Relaxed structures: GaSb/Al0.875Ga0.125As0.1875Sb0.8125 on GaSb(001)

Each layer is strained to the substrate's lattice, and an alloy is one quasirandom cell.

Bulk Al0.875Ga0.125As0.1875Sb0.8125, strained in its (001) plane (14 Al, 3 As, 2 Ga and 13 Sb atoms), relaxed in r2SCAN+rVV10:
32
Lattice="8.6394 0 0 0 8.6394 0 0 0 12.0382" pbc="T T T"
Al 0.019 4.321 0.724
Al 4.3 4.304 0.749
Al 0.105 0.005 0.843
Al 4.211 0.022 0.863
As 2.139 0.027 2.293
Sb 6.495 0.02 2.28
Sb 2.143 4.301 2.293
Sb 6.497 4.293 2.287
Al 2.149 6.586 3.68
Al 2.06 2.062 3.771
Al 6.482 6.494 3.789
Al 6.597 2.134 3.88
As 0.044 2.12 5.272
Sb 4.292 2.121 5.255
Sb 0.031 6.501 5.28
Sb 4.28 6.519 5.27
Ga 0.025 4.218 6.674
Al 4.303 4.31 6.741
Al 0.098 0.1 6.767
Al 4.211 0.012 6.858
As 2.134 0.019 8.239
Sb 6.496 0.021 8.242
Sb 2.14 4.304 8.253
Sb 6.506 4.291 8.251
Al 2.156 2.052 9.684
Al 2.14 6.591 9.665
Ga 6.484 2.133 9.804
Al 6.497 6.5 9.781
Sb 0.033 2.123 11.279
Sb 4.287 2.126 11.275
Sb 0.039 6.523 11.286
Sb 4.28 6.519 11.284

A superlattice of the two layers (22 Al, 5 As, 26 Ga and 43 Sb atoms), relaxed in r2SCAN:
96
Lattice="8.6394 0 0 0 8.6394 0 0 0 36.3892" pbc="T T T"
Ga 8.639 0.098 0.731
Ga 0.032 4.216 0.694
Ga 4.324 0.007 0.817
Ga 4.291 4.309 0.776
Sb 6.5 4.296 2.243
Sb 2.141 0.021 2.298
Sb 6.502 0.022 2.299
Sb 2.142 4.294 2.298
Ga 2.159 2.157 3.847
Ga 6.482 2.174 3.826
Ga 2.132 6.478 3.8
Ga 6.51 6.465 3.783
Sb 4.324 6.475 5.305
Sb 4.325 2.163 5.357
Sb 8.635 2.164 5.362
Sb 8.637 6.475 5.355
Ga 0 4.321 6.886
Ga 4.321 4.33 6.87
Ga 4.323 8.628 6.866
Ga 8.637 8.639 6.881
Sb 2.164 4.324 8.407
Sb 6.477 4.324 8.407
Sb 2.163 8.636 8.407
Sb 6.477 8.635 8.407
Ga 2.163 2.164 9.938
Ga 6.477 2.16 9.934
Ga 2.16 6.477 9.943
Ga 6.479 6.479 9.938
Sb 4.323 2.163 11.469
Sb 8.636 2.163 11.47
Sb 4.323 6.477 11.468
Sb 8.636 6.476 11.469
Ga 4.317 -0.001 12.99
Ga 4.331 4.321 13.004
Ga 8.627 4.323 13.011
Ga 0.001 8.636 12.996
Sb 2.164 4.325 14.515
Sb 2.164 8.634 14.52
Sb 6.474 8.634 14.516
Sb 6.473 4.325 14.569
Ga 2.159 2.164 16.03
Ga 6.475 2.13 16.067
Ga 2.176 6.475 16.054
Ga 6.463 6.51 16.09
Sb 0.016 2.14 17.574
Sb 4.298 2.138 17.584
Sb 0.018 6.502 17.581
Sb 4.301 6.499 17.643
Al 4.326 4.289 19.131
Al 8.63 4.319 19.081
Al 0.111 0.003 19.159
Al 4.202 0.03 19.208
As 2.131 0.028 20.633
Sb 6.501 0.026 20.611
Sb 2.135 4.298 20.63
Sb 6.502 4.289 20.677
Al 2.146 6.585 22.022
Al 2.055 2.063 22.117
Al 6.484 6.51 22.142
Al 6.602 2.12 22.241
As 0.047 2.115 23.629
Sb 4.289 2.118 23.603
Sb 0.033 6.505 23.629
Sb 4.278 6.523 23.616
Ga 0.026 4.218 25.027
Al 0.099 0.097 25.123
Al 4.304 4.311 25.088
Al 4.208 0.012 25.209
As 2.134 0.019 26.592
Sb 6.494 0.021 26.597
Sb 2.142 4.306 26.604
Sb 6.504 4.292 26.604
Al 2.155 2.05 28.035
Al 2.141 6.594 28.018
Al 6.497 6.5 28.137
Ga 6.483 2.134 28.161
Sb 0.037 2.122 29.636
Sb 4.282 2.123 29.629
Sb 0.043 6.528 29.641
Sb 4.278 6.522 29.637
Al 0.035 4.323 31.113
Al 4.286 4.306 31.135
Al 0.103 0.006 31.247
Al 4.211 0.022 31.259
Sb 6.496 4.294 32.642
As 2.143 0.029 32.695
Sb 6.489 0.02 32.686
Sb 2.146 4.304 32.704
Al 2.155 6.596 34.091
Al 2.062 2.058 34.184
Al 6.48 6.469 34.166
Al 6.595 2.161 34.255
As 0.026 2.137 35.651
Sb 4.31 2.14 35.656
Sb 0.019 6.495 35.664
Sb 4.298 6.497 35.668
